Relaxed structures from a DFT study of pyridine adsorbed on β-Si3N4(0001) with 6.0 F and 6.0 NH per nm²

They can include metastable forms and reference structures, such as a clean host or a free molecule. Learned potentials proposed many of the starting structures, and made any amorphous part.

A slab (C5F9H32N61Si45), relaxed in r2SCAN+rVV10 with the first 60 atoms held:
152
Lattice="13.1581 0 0 -6.5791 11.3953 0 0 0 29" pbc="T T F"
H 10.907 0.976 5
H 6.859 1.361 5
H 1.971 1.461 5
H 4.328 4.775 5
H 0.28 5.159 5
H 8.55 5.26 5
H -2.251 8.573 5
H 6.859 8.957 5
H 1.971 9.058 5
H 4.546 1.866 5.36
H -0.657 2.727 5.36
H 9.268 3.005 5.359
H -2.033 5.664 5.36
H 5.922 6.525 5.36
H 2.689 6.803 5.359
H 4.546 9.463 5.36
H -0.657 10.323 5.36
H -3.89 10.602 5.359
N 8.772 0 6.197
Si 10.487 0.212 6.197
Si 7.731 1.379 6.197
Si 1.52 2.207 6.197
N -0.203 2.392 6.197
N 4.609 2.426 6.197
N 8.752 2.779 6.197
N 2.193 3.798 6.197
Si 3.908 4.011 6.197
Si 1.152 5.177 6.197
Si 8.099 6.006 6.197
N -1.97 6.225 6.197
N 6.376 6.191 6.197
N 2.173 6.577 6.197
N -4.386 7.597 6.197
Si -2.672 7.809 6.197
Si 7.731 8.975 6.197
Si 1.52 9.804 6.197
N -0.203 9.989 6.197
N 4.609 10.023 6.197
N -4.406 10.375 6.197
N 4.386 0 7.649
N 10.985 1.02 7.649
N 1.97 1.372 7.649
N 6.782 1.406 7.649
Si 5.059 1.591 7.649
Si -1.152 2.42 7.649
Si 9.251 3.586 7.649
N -2.193 3.799 7.649
N 4.406 4.818 7.649
N 0.203 5.205 7.649
N 8.549 5.171 7.649
Si -1.52 5.389 7.649
Si 5.427 6.218 7.649
Si 2.672 7.384 7.649
N 4.386 7.597 7.649
N -2.173 8.617 7.649
N 1.97 8.969 7.649
N 6.782 9.003 7.649
Si 5.059 9.188 7.649
Si -1.152 10.017 7.649
Si -3.908 11.183 7.649
N 8.771 -0.001 9.104
Si 10.487 0.2 9.092
Si 7.738 1.385 9.092
Si 1.51 2.211 9.091
N -0.218 2.387 9.102
N 4.622 2.416 9.102
N 8.755 2.794 9.102
N 2.194 3.799 9.105
Si 3.911 3.999 9.094
Si 1.161 5.184 9.092
Si 8.088 6.011 9.092
N -1.958 6.214 9.103
N 6.359 6.186 9.106
N 2.177 6.593 9.106
N -4.386 7.598 9.106
Si -2.668 7.8 9.093
Si 7.739 8.983 9.093
Si 1.506 9.807 9.095
N -0.22 9.984 9.106
N 4.621 10.011 9.105
N -4.404 10.391 9.103
N 10.95 1.025 10.536
N 1.989 1.397 10.536
N 6.794 1.379 10.537
N 4.376 4.819 10.543
N 0.215 5.169 10.536
N 8.572 5.198 10.536
N -2.202 8.621 10.538
N 1.981 8.995 10.544
N 6.796 8.972 10.541
Si 5.076 1.587 10.569
Si -1.166 2.405 10.565
Si 9.245 3.604 10.566
Si -1.501 5.382 10.564
Si 5.415 6.203 10.573
Si 2.661 7.404 10.574
Si 5.078 9.185 10.572
Si -1.162 10.006 10.576
Si -3.913 11.2 10.568
N 4.385 0.001 10.661
N 10.965 3.797 10.662
N 4.384 7.597 10.675
N -0.149 2.36 11.94
N 4.598 2.482 11.947
N 8.698 2.746 11.94
N 6.439 6.155 11.947
N -1.972 6.284 11.939
N 2.108 6.54 11.947
N 4.613 10.096 11.947
N -4.456 10.341 11.946
Si 10.464 0.228 11.98
Si 7.733 1.356 11.979
Si 1.536 2.217 11.978
Si 3.885 4.016 11.985
Si 1.148 5.147 11.981
Si 8.126 6.018 11.981
Si -2.686 7.816 11.979
Si 7.736 8.953 11.983
Si 1.531 9.82 11.989
N -0.154 9.975 11.96
N 8.772 0.001 12.133
N 2.191 3.796 12.137
N -4.382 7.598 12.138
H 4.533 1.912 12.784
H -0.616 2.593 12.807
H 9.14 3.028 12.806
H -1.934 5.765 12.807
H 5.973 6.402 12.811
H 2.541 6.831 12.815
H 4.621 9.566 12.81
H -0.618 10.287 12.811
H -3.984 10.616 12.8
F 10.925 1.069 13.256
F 2.012 1.397 13.255
F 6.793 1.355 13.262
F 4.347 4.854 13.264
F 0.189 5.127 13.257
F 8.619 5.198 13.258
F -2.206 8.624 13.262
F 6.783 8.933 13.264
F 2.043 8.998 13.256
N 4.321 0.05 14.826
H 5.297 1.86 14.931
H -3.358 9.708 14.917
C 4.432 1.304 15.278
C -3.299 10.733 15.27
C 3.519 1.895 16.141
C -4.265 11.235 16.133
H -5.091 10.607 16.443
H 3.662 2.921 16.459
C 2.432 1.15 16.572
H 1.692 1.581 17.236

A slab (C5F9H32N61Si45), relaxed in r2SCAN+rVV10 with the first 60 atoms held:
152
Lattice="13.1581 0 0 -6.5791 11.3953 0 0 0 29" pbc="T T F"
H 10.907 0.976 5
H 6.859 1.361 5
H 1.971 1.461 5
H 4.328 4.775 5
H 0.28 5.159 5
H 8.55 5.26 5
H -2.251 8.573 5
H 6.859 8.957 5
H 1.971 9.058 5
H 4.546 1.866 5.36
H -0.657 2.727 5.36
H 9.268 3.005 5.359
H -2.033 5.664 5.36
H 5.922 6.525 5.36
H 2.689 6.803 5.359
H 4.546 9.463 5.36
H -0.657 10.323 5.36
H -3.89 10.602 5.359
N 8.772 0 6.197
Si 10.487 0.212 6.197
Si 7.731 1.379 6.197
Si 1.52 2.207 6.197
N -0.203 2.392 6.197
N 4.609 2.426 6.197
N 8.752 2.779 6.197
N 2.193 3.798 6.197
Si 3.908 4.011 6.197
Si 1.152 5.177 6.197
Si 8.099 6.006 6.197
N -1.97 6.225 6.197
N 6.376 6.191 6.197
N 2.173 6.577 6.197
N -4.386 7.597 6.197
Si -2.672 7.809 6.197
Si 7.731 8.975 6.197
Si 1.52 9.804 6.197
N -0.203 9.989 6.197
N 4.609 10.023 6.197
N -4.406 10.375 6.197
N 4.386 0 7.649
N 10.985 1.02 7.649
N 1.97 1.372 7.649
N 6.782 1.406 7.649
Si 5.059 1.591 7.649
Si -1.152 2.42 7.649
Si 9.251 3.586 7.649
N -2.193 3.799 7.649
N 4.406 4.818 7.649
N 0.203 5.205 7.649
N 8.549 5.171 7.649
Si -1.52 5.389 7.649
Si 5.427 6.218 7.649
Si 2.672 7.384 7.649
N 4.386 7.597 7.649
N -2.173 8.617 7.649
N 1.97 8.969 7.649
N 6.782 9.003 7.649
Si 5.059 9.188 7.649
Si -1.152 10.017 7.649
Si -3.908 11.183 7.649
N 8.772 0.001 9.102
Si 10.488 0.203 9.091
Si 7.739 1.385 9.091
Si 1.51 2.212 9.092
N -0.218 2.387 9.103
N 4.619 2.415 9.102
N 8.754 2.795 9.104
N 2.193 3.799 9.104
Si 3.909 4.001 9.092
Si 1.16 5.186 9.094
Si 8.087 6.01 9.092
N -1.958 6.214 9.104
N 6.359 6.186 9.105
N 2.176 6.595 9.109
N -4.387 7.597 9.104
Si -2.67 7.798 9.092
Si 7.737 8.982 9.092
Si 1.511 9.807 9.093
N -0.218 9.982 9.104
N 4.622 10.015 9.103
N -4.406 10.391 9.104
N 10.949 1.033 10.534
N 1.994 1.399 10.537
N 6.79 1.372 10.533
N 4.372 4.825 10.537
N 0.212 5.161 10.536
N 8.574 5.2 10.538
N -2.209 8.623 10.537
N 1.998 9.001 10.538
N 6.791 8.969 10.537
Si 5.073 1.581 10.563
Si -1.161 2.409 10.569
Si 9.243 3.604 10.57
Si -1.501 5.387 10.57
Si 5.414 6.207 10.572
Si 2.66 7.4 10.586
Si 5.074 9.186 10.568
Si -1.162 10 10.569
Si -3.917 11.198 10.569
N -2.194 3.799 10.675
N 4.384 7.599 10.674
N -2.196 11.389 10.666
N -0.139 2.353 11.944
N 4.599 2.482 11.934
N 8.681 2.751 11.945
N 6.436 6.157 11.947
N -1.966 6.298 11.946
N -0.142 9.953 11.943
N 4.613 10.106 11.94
N -4.474 10.341 11.946
Si 10.462 0.237 11.977
Si 7.723 1.356 11.978
Si 1.549 2.222 11.981
Si 3.892 4.018 11.977
Si 1.152 5.157 11.981
Si 8.121 6.018 11.982
N 2.097 6.553 11.957
Si -2.694 7.826 11.981
Si 7.725 8.947 11.981
Si 1.545 9.823 11.978
N 8.77 0.01 12.127
N 2.198 3.803 12.14
N -4.387 7.597 12.137
H 4.644 1.968 12.804
H -0.604 2.608 12.806
H 9.122 3.034 12.811
H -1.934 5.776 12.812
H 5.962 6.37 12.817
H 4.62 9.574 12.801
H -0.61 10.182 12.812
H -4.026 10.621 12.809
H 2.442 6.845 12.879
F 10.921 1.076 13.254
F 6.766 1.334 13.255
F 2.042 1.403 13.259
F 4.412 4.809 13.253
F 0.187 5.115 13.255
F 8.616 5.202 13.261
F -2.236 8.668 13.256
F 6.769 8.927 13.262
F 2.051 9.025 13.257
H 4.305 8.205 14.422
N 2.977 6.698 14.86
C 4.153 7.307 15.014
H 1.788 5.123 15.434
C 2.75 5.603 15.585
C 5.151 6.85 15.863
H 6.092 7.382 15.933
C 3.676 5.074 16.475
C 4.905 5.704 16.608
H 3.44 4.179 17.037
H 5.658 5.311 17.28

A slab (C5F9H32N61Si45), relaxed in r2SCAN+rVV10 with the first 60 atoms held:
152
Lattice="13.1581 0 0 -6.5791 11.3953 0 0 0 29" pbc="T T F"
H 10.907 0.976 5
H 6.859 1.361 5
H 1.971 1.461 5
H 4.328 4.775 5
H 0.28 5.159 5
H 8.55 5.26 5
H -2.251 8.573 5
H 6.859 8.957 5
H 1.971 9.058 5
H 4.546 1.866 5.36
H -0.657 2.727 5.36
H 9.268 3.005 5.359
H -2.033 5.664 5.36
H 5.922 6.525 5.36
H 2.689 6.803 5.359
H 4.546 9.463 5.36
H -0.657 10.323 5.36
H -3.89 10.602 5.359
N 8.772 0 6.197
Si 10.487 0.212 6.197
Si 7.731 1.379 6.197
Si 1.52 2.207 6.197
N -0.203 2.392 6.197
N 4.609 2.426 6.197
N 8.752 2.779 6.197
N 2.193 3.798 6.197
Si 3.908 4.011 6.197
Si 1.152 5.177 6.197
Si 8.099 6.006 6.197
N -1.97 6.225 6.197
N 6.376 6.191 6.197
N 2.173 6.577 6.197
N -4.386 7.597 6.197
Si -2.672 7.809 6.197
Si 7.731 8.975 6.197
Si 1.52 9.804 6.197
N -0.203 9.989 6.197
N 4.609 10.023 6.197
N -4.406 10.375 6.197
N 4.386 0 7.649
N 10.985 1.02 7.649
N 1.97 1.372 7.649
N 6.782 1.406 7.649
Si 5.059 1.591 7.649
Si -1.152 2.42 7.649
Si 9.251 3.586 7.649
N -2.193 3.799 7.649
N 4.406 4.818 7.649
N 0.203 5.205 7.649
N 8.549 5.171 7.649
Si -1.52 5.389 7.649
Si 5.427 6.218 7.649
Si 2.672 7.384 7.649
N 4.386 7.597 7.649
N -2.173 8.617 7.649
N 1.97 8.969 7.649
N 6.782 9.003 7.649
Si 5.059 9.188 7.649
Si -1.152 10.017 7.649
Si -3.908 11.183 7.649
N 8.772 0 9.102
Si 10.488 0.202 9.091
Si 7.737 1.384 9.093
Si 1.51 2.211 9.092
N -0.218 2.389 9.102
N 4.623 2.414 9.11
N 8.753 2.794 9.103
N 2.193 3.798 9.104
Si 3.911 3.999 9.094
Si 1.16 5.183 9.092
Si 8.088 6.01 9.092
N -1.957 6.217 9.103
N 6.36 6.185 9.105
N 2.176 6.592 9.103
N -4.386 7.597 9.104
Si -2.67 7.8 9.092
Si 7.739 8.983 9.092
Si 1.511 9.807 9.091
N -0.217 9.982 9.103
N 4.623 10.013 9.105
N -4.402 10.391 9.105
N 10.951 1.03 10.533
N 1.993 1.398 10.536
N 6.796 1.366 10.538
N 4.363 4.832 10.537
N 0.214 5.171 10.537
N 8.572 5.199 10.537
N -2.209 8.626 10.537
N 2.001 8.993 10.533
N 6.795 8.966 10.538
Si 5.078 1.593 10.587
Si -1.168 2.413 10.562
Si 9.241 3.604 10.568
Si -1.502 5.389 10.569
Si 5.415 6.202 10.571
Si 2.667 7.397 10.569
Si 5.079 9.185 10.57
Si -1.161 10.004 10.568
Si -3.911 11.2 10.572
N 4.389 0 10.674
N 10.96 3.804 10.665
N 4.387 7.597 10.675
N -0.152 2.373 11.933
N 8.691 2.743 11.943
N 6.437 6.15 11.947
N -1.966 6.3 11.945
N 2.107 6.54 11.944
N -0.134 9.94 11.939
N 4.621 10.099 11.945
N -4.464 10.339 11.946
Si 10.471 0.23 11.978
Si 7.735 1.347 11.978
Si 1.532 2.217 11.976
N 4.625 2.503 11.958
Si 3.89 4.02 11.983
Si 1.15 5.144 11.981
Si 8.123 6.016 11.981
Si -2.694 7.828 11.98
Si 7.73 8.95 11.982
Si 1.554 9.813 11.976
N 2.194 3.792 12.14
N -4.386 7.597 12.138
N 2.202 11.392 12.127
H -0.619 2.59 12.804
H 9.123 3.033 12.811
H -1.949 5.771 12.808
H 5.968 6.381 12.813
H 2.56 6.815 12.806
H 4.645 9.575 12.811
H -0.601 10.174 12.805
H -4.046 10.645 12.818
H 4.704 2.056 12.879
F 10.93 1.07 13.255
F 6.792 1.311 13.258
F 1.955 1.371 13.252
F 4.334 4.875 13.258
F 0.193 5.128 13.259
F 8.625 5.198 13.256
F -2.232 8.664 13.261
F 6.776 8.93 13.262
F 2.05 8.996 13.255
H -1.564 11.154 14.324
C 4.286 0.279 14.937
N 4.306 1.609 14.86
H 3.47 3.365 15.527
C 3.439 2.283 15.617
H -3.15 9.878 15.743
C -3.176 10.961 15.736
C 2.502 0.28 16.515
C 2.527 1.666 16.463
H 1.845 2.263 17.055
H -4.787 11.159 17.15

A slab (C5F9H32N61Si45), relaxed in r2SCAN+rVV10 with the first 60 atoms held:
152
Lattice="13.1581 0 0 -6.5791 11.3953 0 0 0 29" pbc="T T F"
H 10.907 0.976 5
H 6.859 1.361 5
H 1.971 1.461 5
H 4.328 4.775 5
H 0.28 5.159 5
H 8.55 5.26 5
H -2.251 8.573 5
H 6.859 8.957 5
H 1.971 9.058 5
H 4.546 1.866 5.36
H -0.657 2.727 5.36
H 9.268 3.005 5.359
H -2.033 5.664 5.36
H 5.922 6.525 5.36
H 2.689 6.803 5.359
H 4.546 9.463 5.36
H -0.657 10.323 5.36
H -3.89 10.602 5.359
N 8.772 0 6.197
Si 10.487 0.212 6.197
Si 7.731 1.379 6.197
Si 1.52 2.207 6.197
N -0.203 2.392 6.197
N 4.609 2.426 6.197
N 8.752 2.779 6.197
N 2.193 3.798 6.197
Si 3.908 4.011 6.197
Si 1.152 5.177 6.197
Si 8.099 6.006 6.197
N -1.97 6.225 6.197
N 6.376 6.191 6.197
N 2.173 6.577 6.197
N -4.386 7.597 6.197
Si -2.672 7.809 6.197
Si 7.731 8.975 6.197
Si 1.52 9.804 6.197
N -0.203 9.989 6.197
N 4.609 10.023 6.197
N -4.406 10.375 6.197
N 4.386 0 7.649
N 10.985 1.02 7.649
N 1.97 1.372 7.649
N 6.782 1.406 7.649
Si 5.059 1.591 7.649
Si -1.152 2.42 7.649
Si 9.251 3.586 7.649
N -2.193 3.799 7.649
N 4.406 4.818 7.649
N 0.203 5.205 7.649
N 8.549 5.171 7.649
Si -1.52 5.389 7.649
Si 5.427 6.218 7.649
Si 2.672 7.384 7.649
N 4.386 7.597 7.649
N -2.173 8.617 7.649
N 1.97 8.969 7.649
N 6.782 9.003 7.649
Si 5.059 9.188 7.649
Si -1.152 10.017 7.649
Si -3.908 11.183 7.649
N 8.771 -0.001 9.104
Si 10.487 0.2 9.092
Si 7.738 1.385 9.092
Si 1.51 2.211 9.092
N -0.218 2.387 9.102
N 4.622 2.416 9.102
N 8.755 2.794 9.102
N 2.194 3.799 9.105
Si 3.911 3.999 9.094
Si 1.161 5.184 9.092
Si 8.088 6.011 9.092
N -1.958 6.214 9.102
N 6.359 6.186 9.106
N 2.177 6.593 9.106
N -4.386 7.598 9.106
Si -2.668 7.8 9.093
Si 7.739 8.983 9.093
Si 1.506 9.807 9.095
N -0.22 9.984 9.106
N 4.621 10.011 9.105
N -4.404 10.391 9.103
N 10.95 1.024 10.536
N 1.988 1.397 10.536
N 6.794 1.379 10.537
N 4.377 4.818 10.543
N 0.215 5.168 10.535
N 8.572 5.198 10.536
N -2.202 8.621 10.538
N 1.981 8.995 10.544
N 6.796 8.972 10.541
Si 5.076 1.587 10.568
Si -1.165 2.404 10.565
Si 9.245 3.604 10.566
Si -1.501 5.381 10.564
Si 5.415 6.203 10.573
Si 2.661 7.403 10.574
Si 5.078 9.185 10.572
Si -1.163 10.006 10.576
Si -3.913 11.2 10.568
N 4.385 0.001 10.661
N 10.965 3.796 10.661
N 4.384 7.597 10.675
N -0.149 2.359 11.941
N 4.597 2.482 11.948
N 8.698 2.745 11.94
N 6.439 6.155 11.947
N -1.973 6.282 11.938
N 2.108 6.54 11.947
N 4.613 10.095 11.947
N -4.455 10.341 11.946
Si 10.463 0.227 11.981
Si 7.732 1.356 11.979
Si 1.536 2.217 11.979
Si 3.885 4.016 11.985
Si 1.148 5.147 11.981
Si 8.126 6.018 11.981
Si -2.686 7.815 11.978
Si 7.737 8.954 11.983
Si 1.53 9.82 11.989
N -0.154 9.975 11.96
N 8.772 0.001 12.134
N 2.19 3.795 12.137
N -4.381 7.598 12.138
H 4.527 1.909 12.783
H -0.617 2.591 12.808
H 9.14 3.028 12.806
H -1.933 5.764 12.807
H 5.973 6.401 12.812
H 2.541 6.83 12.814
H 4.621 9.565 12.81
H -0.621 10.284 12.811
H -3.98 10.615 12.799
F 10.925 1.069 13.256
F 2.011 1.398 13.257
F 6.793 1.355 13.262
F 4.347 4.854 13.263
F 0.189 5.127 13.257
F 8.619 5.198 13.258
F -2.202 8.62 13.262
F 6.783 8.933 13.264
F 2.042 8.997 13.257
N 4.3 0.012 14.804
H 5.286 1.816 14.921
H -3.385 9.673 14.887
C 4.428 1.255 15.279
C -3.311 10.69 15.26
C 3.543 1.83 16.181
C -4.25 11.175 16.16
H 3.699 2.848 16.518
H -5.07 10.544 16.479
C 2.465 1.079 16.626
H 1.748 1.496 17.322
